Relaxed structures from a DFT study of RuCpEt(CO)2 adsorbed on hydroxylated monoclinic ZrO2(-111), with 4.5 bridging OH per nm²

They can include metastable forms and reference structures, such as a clean host or a free molecule. Learned potentials proposed many of the starting structures, and made any amorphous part.

A slab (C9H22O80RuZr36), relaxed in r2SCAN+rVV10 with the first 45 atoms held:
148
Lattice="11.9703 0 0 -4.9808 11.1149 0 0 0 31" pbc="T T F"
H 0.136 2.003 5.001
H 6.455 5.707 5.001
H 0.808 9.414 5
H 7.439 2.711 5.131
H 1.79 6.416 5.131
H -3.862 10.115 5.135
O -0.314 2.757 5.399
O 6.005 6.461 5.4
O 0.357 10.167 5.4
O 7.946 3.331 5.665
O 2.297 7.037 5.664
O -3.355 10.739 5.665
O 10.665 0.424 6.316
O 5.014 4.129 6.315
O -0.636 7.834 6.316
O 4.149 0.677 6.63
O 8.146 0.699 6.563
Zr 9.684 2.355 6.648
O -1.501 4.382 6.631
O 2.496 4.404 6.561
Zr 4.033 6.059 6.648
O -3.155 8.109 6.562
O 4.819 8.087 6.63
Zr -1.617 9.764 6.647
Zr 3.741 2.632 7.046
Zr -1.91 6.337 7.046
Zr 4.411 10.042 7.046
Zr 6.226 0.108 7.101
Zr 0.575 3.813 7.1
Zr 6.894 7.518 7.101
O 1.75 2.014 7.175
O 8.07 5.719 7.178
O 2.42 9.424 7.178
Zr 0.501 0.4 7.405
Zr 6.821 4.106 7.405
Zr 1.17 7.811 7.405
O 5.89 2.14 7.743
O 0.24 5.845 7.743
O 6.559 9.55 7.743
O -0.659 2.231 8.026
O 5.661 5.936 8.027
O 0.011 9.641 8.027
O 8.57 3.07 8.241
O 2.919 6.775 8.241
O -2.731 10.48 8.24
O 3.798 3.018 8.983
O -1.855 6.715 8.992
O 4.468 10.423 8.988
O 6.684 0.192 9.313
O 1.032 3.905 9.319
O 7.358 7.605 9.32
O 0.239 0.312 9.548
O 6.563 4.022 9.546
O 0.913 7.726 9.544
Zr 5.561 2.029 9.839
Zr -0.092 5.74 9.847
Zr 6.235 9.44 9.848
O 4.244 0.462 10.007
O -1.403 4.17 10.021
O 4.916 7.874 10.008
Zr -0.285 2.344 10.179
Zr 6.04 6.044 10.17
Zr 0.385 9.75 10.164
Zr 8.62 3.556 10.268
Zr 2.972 7.262 10.258
Zr -2.685 10.961 10.261
O 9.743 1.725 10.421
O 4.093 5.432 10.421
O -1.56 9.135 10.414
Zr 8.427 0.16 10.579
Zr 2.772 3.866 10.577
Zr -2.874 7.571 10.596
O 1.774 1.875 10.873
O 8.104 5.579 10.889
O 2.45 9.286 10.88
O 7.301 1.991 11.099
O 1.651 5.707 11.115
O -3.998 9.399 11.122
O 4.527 2.87 11.428
O -1.097 6.603 11.45
O 5.209 10.293 11.443
O -0.236 2.821 12.215
O 6.096 6.549 12.188
O 0.449 10.245 12.188
O 9.008 3.649 12.408
O 3.341 7.369 12.395
O -2.307 11.061 12.392
O 8.103 0.056 12.687
O 2.444 3.755 12.676
O -3.2 7.459 12.703
Zr 1.531 1.775 13.01
Zr 7.848 5.476 13.024
Zr 2.2 9.195 13.008
O 6.573 3.883 13.188
O 0.274 0.16 13.261
Zr 7.756 2.088 13.316
Zr 2.118 5.79 13.321
O 0.949 7.601 13.306
Zr 4.595 3.266 13.361
Zr -1.044 6.962 13.395
Zr -3.534 9.484 13.358
Zr 5.272 10.673 13.383
Zr -1.348 3.523 13.84
O 4.177 5.217 13.797
Zr 4.978 7.247 13.779
O -1.446 8.931 13.808
Zr -0.687 10.961 13.771
O 5.839 1.498 13.865
O 9.834 1.516 13.85
O 0.203 5.197 13.861
O 6.5 8.896 13.861
O 3.328 1.77 14.104
O -2.328 5.46 14.108
O 3.988 9.177 14.116
O 0.443 2.513 14.735
O 6.683 6.232 14.751
O 1.086 10.026 14.767
O 8.525 3.132 15.026
O 3.026 6.853 15.047
O -2.615 10.587 15.035
H 1.592 10.748 15.157
H 0.917 3.102 15.328
H 7.204 6.863 15.262
H 1.917 0.244 15.397
H 8.044 3.872 15.415
H 2.612 7.661 15.372
O -3.36 7.904 16.054
O -1.113 4.101 16.356
H 0.726 8.836 16.48
C -2.48 7.454 16.655
C -1.146 5.149 16.852
H 1.825 6.47 17.127
C 0.591 8.297 17.41
H 7.654 5.745 17.664
Ru -1.106 6.781 17.683
C 1.161 7.048 17.754
H 8.584 4.294 18.019
C 8.209 5.225 18.449
C -0.226 8.72 18.512
H -0.797 9.634 18.558
C -2.645 6.075 19.027
C 0.701 6.687 19.062
H 7.486 4.955 19.226
H -3.055 6.975 19.493
C -0.142 7.734 19.525
H 0.972 5.798 19.609
H -2.102 5.517 19.794
H -0.665 7.752 20.469

A slab (C9H22O80RuZr36), relaxed in r2SCAN+rVV10 with the first 45 atoms held:
148
Lattice="11.9703 0 0 -4.9808 11.1149 0 0 0 31" pbc="T T F"
H 0.136 2.003 5.001
H 6.455 5.707 5.001
H 0.808 9.414 5
H 7.439 2.711 5.131
H 1.79 6.416 5.131
H -3.862 10.115 5.135
O -0.314 2.757 5.399
O 6.005 6.461 5.4
O 0.357 10.167 5.4
O 7.946 3.331 5.665
O 2.297 7.037 5.664
O -3.355 10.739 5.665
O 10.665 0.424 6.316
O 5.014 4.129 6.315
O -0.636 7.834 6.316
O 4.149 0.677 6.63
O 8.146 0.699 6.563
Zr 9.684 2.355 6.648
O -1.501 4.382 6.631
O 2.496 4.404 6.561
Zr 4.033 6.059 6.648
O -3.155 8.109 6.562
O 4.819 8.087 6.63
Zr -1.617 9.764 6.647
Zr 3.741 2.632 7.046
Zr -1.91 6.337 7.046
Zr 4.411 10.042 7.046
Zr 6.226 0.108 7.101
Zr 0.575 3.813 7.1
Zr 6.894 7.518 7.101
O 1.75 2.014 7.175
O 8.07 5.719 7.178
O 2.42 9.424 7.178
Zr 0.501 0.4 7.405
Zr 6.821 4.106 7.405
Zr 1.17 7.811 7.405
O 5.89 2.14 7.743
O 0.24 5.845 7.743
O 6.559 9.55 7.743
O -0.659 2.231 8.026
O 5.661 5.936 8.027
O 0.011 9.641 8.027
O 8.57 3.07 8.241
O 2.919 6.775 8.241
O -2.731 10.48 8.24
O 3.798 3.013 8.991
O -1.853 6.719 8.986
O 4.467 10.425 8.989
O 6.685 0.199 9.32
O 1.038 3.899 9.318
O 7.354 7.607 9.317
O 0.243 0.316 9.545
O 6.561 4.019 9.547
O 0.911 7.723 9.546
Zr -0.088 5.733 9.842
Zr 6.229 9.443 9.846
Zr 5.56 2.034 9.853
O 4.244 0.465 10.012
O -1.404 4.168 10.008
O 4.916 7.875 10.011
Zr -0.282 2.342 10.169
Zr 6.037 6.045 10.168
Zr 0.388 9.75 10.164
Zr 8.619 3.555 10.263
Zr 2.969 7.262 10.259
Zr -2.681 10.965 10.261
O 9.743 1.726 10.418
O 4.093 5.432 10.419
O -1.559 9.135 10.419
Zr 8.425 0.162 10.588
Zr 2.781 3.861 10.592
Zr -2.878 7.57 10.582
O 1.779 1.874 10.887
O 8.096 5.58 10.883
O 2.449 9.287 10.877
O 7.304 1.995 11.12
O 1.654 5.695 11.11
O -4.001 9.406 11.112
O -1.117 6.58 11.435
O 5.213 10.297 11.448
O 4.542 2.886 11.455
O -0.225 2.838 12.193
O 6.098 6.543 12.194
O 0.446 10.249 12.184
O 8.995 3.662 12.394
O 3.35 7.369 12.388
O -2.312 11.064 12.397
O 8.098 0.049 12.694
O 2.445 3.754 12.701
O -3.207 7.462 12.686
Zr 1.522 1.78 13.02
Zr 7.848 5.484 13.02
Zr 2.198 9.186 13.015
O 0.935 7.584 13.214
O 0.269 0.181 13.28
Zr 7.769 2.083 13.342
O 6.593 3.879 13.264
Zr 2.113 5.793 13.316
Zr -3.535 9.494 13.329
Zr 4.602 3.263 13.41
Zr -1.049 6.972 13.37
Zr 5.265 10.676 13.388
O 5.835 1.478 13.833
O 9.84 1.527 13.797
Zr -1.351 3.549 13.786
O 4.186 5.236 13.794
Zr 4.973 7.252 13.777
O -1.465 8.925 13.8
Zr -0.669 10.952 13.768
O 0.197 5.205 13.88
O 6.512 8.902 13.869
O 3.316 1.748 14.112
O -2.323 5.481 14.109
O 3.994 9.17 14.11
O 1.04 9.93 14.745
O 0.401 2.583 14.77
O 6.711 6.265 14.766
O 8.682 3.195 15.027
O 2.973 6.86 15.023
O -2.657 10.54 15.052
H 0.905 3.273 15.216
H 7.22 6.896 15.286
H 1.606 10.524 15.251
H 1.847 0.184 15.409
H 8.268 3.98 15.403
H 2.519 7.615 15.415
H 5.957 3.666 15.85
H 4.361 2.859 15.947
O 7.813 0.639 16.14
H 4.138 5.319 16.427
C 5.13 3.399 16.513
C 7.027 1.195 16.789
H -1.133 10.816 17.001
C 4.561 4.641 17.174
H 2.772 2.045 17.714
H 5.332 5.189 17.72
C 4.122 0.284 17.869
Ru 5.768 1.894 17.923
H 3.767 4.4 17.886
C 3.522 1.504 18.271
C 7.006 3.138 18.514
O 7.78 3.907 18.88
H 0.722 10.158 18.86
C 0.101 11.04 18.871
C 4.107 1.916 19.496
C 5.073 0.926 19.87
H 3.853 2.801 20.057
H 5.684 0.942 20.759

A slab (C9H22O80RuZr36), relaxed in r2SCAN+rVV10 with the first 45 atoms held:
148
Lattice="11.9703 0 0 -4.9808 11.1149 0 0 0 31" pbc="T T F"
H 0.136 2.003 5.001
H 6.455 5.707 5.001
H 0.808 9.414 5
H 7.439 2.711 5.131
H 1.79 6.416 5.131
H -3.862 10.115 5.135
O -0.314 2.757 5.399
O 6.005 6.461 5.4
O 0.357 10.167 5.4
O 7.946 3.331 5.665
O 2.297 7.037 5.664
O -3.355 10.739 5.665
O 10.665 0.424 6.316
O 5.014 4.129 6.315
O -0.636 7.834 6.316
O 4.149 0.677 6.63
O 8.146 0.699 6.563
Zr 9.684 2.355 6.648
O -1.501 4.382 6.631
O 2.496 4.404 6.561
Zr 4.033 6.059 6.648
O -3.155 8.109 6.562
O 4.819 8.087 6.63
Zr -1.617 9.764 6.647
Zr 3.741 2.632 7.046
Zr -1.91 6.337 7.046
Zr 4.411 10.042 7.046
Zr 6.226 0.108 7.101
Zr 0.575 3.813 7.1
Zr 6.894 7.518 7.101
O 1.75 2.014 7.175
O 8.07 5.719 7.178
O 2.42 9.424 7.178
Zr 0.501 0.4 7.405
Zr 6.821 4.106 7.405
Zr 1.17 7.811 7.405
O 5.89 2.14 7.743
O 0.24 5.845 7.743
O 6.559 9.55 7.743
O -0.659 2.231 8.026
O 5.661 5.936 8.027
O 0.011 9.641 8.027
O 8.57 3.07 8.241
O 2.919 6.775 8.241
O -2.731 10.48 8.24
O 3.799 3.013 8.988
O -1.853 6.723 8.983
O 4.466 10.421 8.992
O 6.689 0.196 9.32
O 1.034 3.897 9.312
O 7.352 7.61 9.32
O 0.243 0.316 9.544
O 6.559 4.017 9.548
O 0.912 7.727 9.546
Zr 5.566 2.03 9.848
Zr -0.09 5.734 9.839
Zr 6.228 9.445 9.847
O 4.247 0.465 10.007
O -1.407 4.168 10.007
O 4.917 7.875 10.02
Zr -0.285 2.341 10.164
Zr 6.035 6.049 10.18
Zr 0.39 9.749 10.169
Zr 8.616 3.552 10.262
Zr 2.97 7.262 10.267
Zr -2.678 10.967 10.257
O 9.741 1.726 10.414
O 4.092 5.43 10.421
O -1.558 9.136 10.421
Zr 8.427 0.161 10.596
Zr 2.776 3.865 10.578
Zr -2.878 7.571 10.578
O 1.78 1.876 10.879
O 8.093 5.58 10.875
O 2.453 9.284 10.888
O 7.302 1.989 11.122
O 1.651 5.696 11.098
O -3.999 9.412 11.116
O 4.54 2.883 11.442
O -1.124 6.574 11.428
O 5.223 10.307 11.451
O -0.221 2.835 12.187
O 6.083 6.528 12.216
O 0.446 10.255 12.187
O 8.993 3.652 12.393
O 3.358 7.355 12.406
O -2.308 11.074 12.395
O 8.101 0.049 12.703
O 2.452 3.761 12.686
O -3.207 7.46 12.677
Zr 1.531 1.786 13.007
Zr 7.849 5.482 13.012
Zr 2.198 9.182 13.023
O 0.923 7.588 13.186
O 0.28 0.191 13.307
O 6.594 3.866 13.263
Zr 2.106 5.793 13.313
Zr -3.531 9.496 13.321
Zr 7.767 2.074 13.357
Zr 4.602 3.264 13.382
Zr -1.056 6.971 13.361
Zr 5.276 10.667 13.396
O 9.856 1.522 13.806
Zr -1.357 3.551 13.77
O 4.183 5.221 13.847
Zr 4.97 7.23 13.841
O -1.473 8.921 13.796
Zr -0.671 10.953 13.779
O 5.832 1.486 13.861
O 0.188 5.204 13.865
O 6.524 8.903 13.865
O 3.319 1.768 14.116
O -2.324 5.475 14.105
O 3.993 9.165 14.109
O 6.757 6.224 14.74
O 1.034 9.935 14.749
O 0.417 2.618 14.764
O 8.685 3.174 15.036
O 2.879 6.838 15.021
O -2.619 10.56 15.046
H 0.923 3.342 15.153
H 7.233 6.817 15.328
H 1.556 10.555 15.273
H 1.951 0.254 15.371
H 8.235 3.944 15.4
H 2.398 7.578 15.408
O 7.959 0.467 16.066
O 5.183 7.82 16.396
H 0.092 1.422 16.463
C 8.851 0.047 16.671
C 5.178 8.869 16.889
H -3.805 10.159 17.098
C -0.031 0.888 17.398
Ru 5.251 10.512 17.703
C -4.449 10.748 17.736
C 11.151 1.325 18.514
H 10.594 2.248 18.569
H 3.094 9.088 18.585
H 7.219 0.307 18.843
C 3.715 9.841 19.07
C 7.082 10.399 19.054
C 11.244 0.343 19.53
H 7.351 9.508 19.6
C 2.845 10.956 19.622
H 4.267 9.337 19.868
H 8.41 0.636 20.091
H 2.155 10.569 20.381
H 10.746 0.372 20.486

A slab (C9H22O80RuZr36), relaxed in r2SCAN+rVV10 with the first 45 atoms held:
148
Lattice="11.9703 0 0 -4.9808 11.1149 0 0 0 31" pbc="T T F"
H 0.136 2.003 5.001
H 6.455 5.707 5.001
H 0.808 9.414 5
H 7.439 2.711 5.131
H 1.79 6.416 5.131
H -3.862 10.115 5.135
O -0.314 2.757 5.399
O 6.005 6.461 5.4
O 0.357 10.167 5.4
O 7.946 3.331 5.665
O 2.297 7.037 5.664
O -3.355 10.739 5.665
O 10.665 0.424 6.316
O 5.014 4.129 6.315
O -0.636 7.834 6.316
O 4.149 0.677 6.63
O 8.146 0.699 6.563
Zr 9.684 2.355 6.648
O -1.501 4.382 6.631
O 2.496 4.404 6.561
Zr 4.033 6.059 6.648
O -3.155 8.109 6.562
O 4.819 8.087 6.63
Zr -1.617 9.764 6.647
Zr 3.741 2.632 7.046
Zr -1.91 6.337 7.046
Zr 4.411 10.042 7.046
Zr 6.226 0.108 7.101
Zr 0.575 3.813 7.1
Zr 6.894 7.518 7.101
O 1.75 2.014 7.175
O 8.07 5.719 7.178
O 2.42 9.424 7.178
Zr 0.501 0.4 7.405
Zr 6.821 4.106 7.405
Zr 1.17 7.811 7.405
O 5.89 2.14 7.743
O 0.24 5.845 7.743
O 6.559 9.55 7.743
O -0.659 2.231 8.026
O 5.661 5.936 8.027
O 0.011 9.641 8.027
O 8.57 3.07 8.241
O 2.919 6.775 8.241
O -2.731 10.48 8.24
O 3.797 3.01 8.989
O -1.852 6.719 8.987
O 4.466 10.423 8.991
O 6.689 0.196 9.322
O 1.036 3.899 9.316
O 7.352 7.608 9.318
O 0.241 0.316 9.545
O 6.561 4.019 9.546
O 0.911 7.725 9.547
Zr 5.563 2.03 9.844
Zr -0.087 5.735 9.844
Zr 6.226 9.444 9.851
O 4.248 0.463 10.01
O -1.405 4.17 10.006
O 4.914 7.874 10.016
Zr -0.283 2.34 10.168
Zr 6.036 6.046 10.169
Zr 0.388 9.751 10.171
Zr 8.62 3.56 10.258
Zr 2.968 7.258 10.263
Zr -2.68 10.966 10.259
O 9.742 1.729 10.421
O 4.091 5.428 10.415
O -1.557 9.136 10.42
Zr 8.432 0.156 10.595
Zr 2.775 3.863 10.585
Zr -2.876 7.569 10.581
O 1.779 1.873 10.882
O 8.095 5.584 10.877
O 2.447 9.283 10.888
O 7.306 1.995 11.114
O 1.65 5.695 11.112
O -3.996 9.407 11.108
O 4.54 2.878 11.442
O -1.111 6.584 11.441
O 5.21 10.295 11.454
O -0.213 2.853 12.189
O 6.09 6.529 12.195
O 0.44 10.244 12.198
O 8.992 3.681 12.391
O 3.339 7.352 12.394
O -2.303 11.072 12.395
O 8.089 0.044 12.703
O 2.448 3.75 12.691
O -3.203 7.458 12.684
Zr 1.532 1.779 13.017
Zr 7.842 5.489 13.02
Zr 2.196 9.183 13.024
O 0.267 0.181 13.255
Zr 7.763 2.089 13.311
O 6.587 3.883 13.255
Zr 2.116 5.786 13.332
O 0.936 7.584 13.264
Zr -3.54 9.495 13.314
Zr 4.6 3.257 13.382
Zr -1.052 6.966 13.379
Zr 5.265 10.673 13.409
O 9.841 1.545 13.734
Zr -1.349 3.556 13.768
O 4.187 5.215 13.801
Zr 4.97 7.244 13.787
O -1.465 8.925 13.801
O 6.517 8.885 13.825
Zr -0.679 10.945 13.789
O 5.844 1.491 13.872
O 0.189 5.194 13.862
O 3.322 1.756 14.12
O -2.332 5.471 14.121
O 3.995 9.153 14.099
O 0.383 2.546 14.761
O 6.711 6.268 14.768
O 1.068 9.972 14.769
O 8.642 3.117 15.035
O 3.002 6.842 15.035
O -2.666 10.543 15.038
H 0.871 3.139 15.343
H 7.227 6.891 15.29
H 1.586 10.617 15.263
H 1.885 0.199 15.425
H 8.19 3.861 15.45
H 2.555 7.599 15.432
H 11.36 0.797 15.772
C 10.765 0.038 16.27
H 8.767 1.019 16.358
C 9.386 0.17 16.613
H 7.268 9.55 16.703
C 6.261 9.925 16.802
H 10.478 2.876 16.895
C 4.033 10.116 17.349
C 5.167 9.278 17.458
H -0.337 3.99 17.645
H 0.635 1.694 17.744
C -0.991 3.128 17.833
H 3.053 9.905 17.751
H 5.201 8.322 17.959
C -0.201 1.96 18.399
Ru 10.607 0.156 18.549
H 10.203 3.462 18.526
H 0.223 2.227 19.367
C 9.56 1.024 19.799
C 6.78 10.733 19.889
O 8.892 1.561 20.566
O -4.469 10.381 20.713
